Trigonal GaAuBi2 from first principles

GaAuBi2 was derived from GaAlBi2 (R3m; itself a constructed crystal) by replacing Al by Au.

Method
We optimised the atoms and lattice with plane-wave r2SCAN in our DFT code, keeping the symmetry. For comparison we relaxed it with the hybrid HSE06 (our DFT code) and PBEsol (our DFT code).

Computing times, on virtual CPUs of a shared AMD EPYC server
Method | k-points | One run
r2SCAN (our DFT code) | 9×9×9 | 66 s on 1 CPU
r2SCAN (VASP) | 9×9×9 | not given
PBEsol (our DFT code) | 9×9×9 | 58 s on 1 CPU
rSCAN (GPAW) | 9×9×9 | not given
N12-SX (VASP) | 8×8×8 | not given
HSE06 (our DFT code) | 7×7×7 | 56 s on 4 CPUs
One run is the wall time to compute the 4-atom cell from scratch, at fixed geometry with those k-points, plus any analysis of its bands, orbitals and charges, which differs between methods. N12-SX (VASP) takes its exact exchange from every second k-point along each axis.

HSE06 tends to make a metal's bands too wide and its moments too large, so a GGA is often nearer to measurement. The density of states is a broadened average over interpolated bands, and can be 20% or more from the value at the Fermi level itself.

Properties
Property | Method and value
Formation energy (eV/atom) | r2SCAN gives 0.133, HSE06 gives 0.148, PBEsol gives 0.182
Volume per atom (Å³) | r2SCAN gives 32.10, HSE06 gives 32.24, PBEsol gives 31.61
Bulk modulus (GPa) | HSE06 gives 44, PBEsol gives 46
Density of states at E_F (states/eV per atom) | r2SCAN gives 0.51, HSE06 gives 0.42, PBEsol gives 0.54
Shear modulus (GPa) | PBEsol gives 3
Debye temperature from elasticity (K) | PBEsol gives 63

It has no band gap in r2SCAN. It has none in N12-SX or HSE06 either. Local-orbital vdW-DF in the program SIESTA disagrees on the volume per atom, giving 36.45 Å³.

Stability
At 0 K, r2SCAN finds no imaginary vibration at the zone centre, though the machine-learned potential SevenNet-l3i5 finds a vibration that is very soft or unstable. In r2SCAN it is unstable against its elements.

Structure
The crystal is trigonal (R3m). Its primitive cell in POSCAR format:
GaAuBi2
1.0
4.4131 0 0
-2.2065 -3.8218 0
0 2.5479 -7.613
Au Ga Bi
1 1 2
Direct
0.503 0.006 0.509
0.0003 0.0006 0.001
0.1213 0.2425 0.3638
0.625 0.25 0.875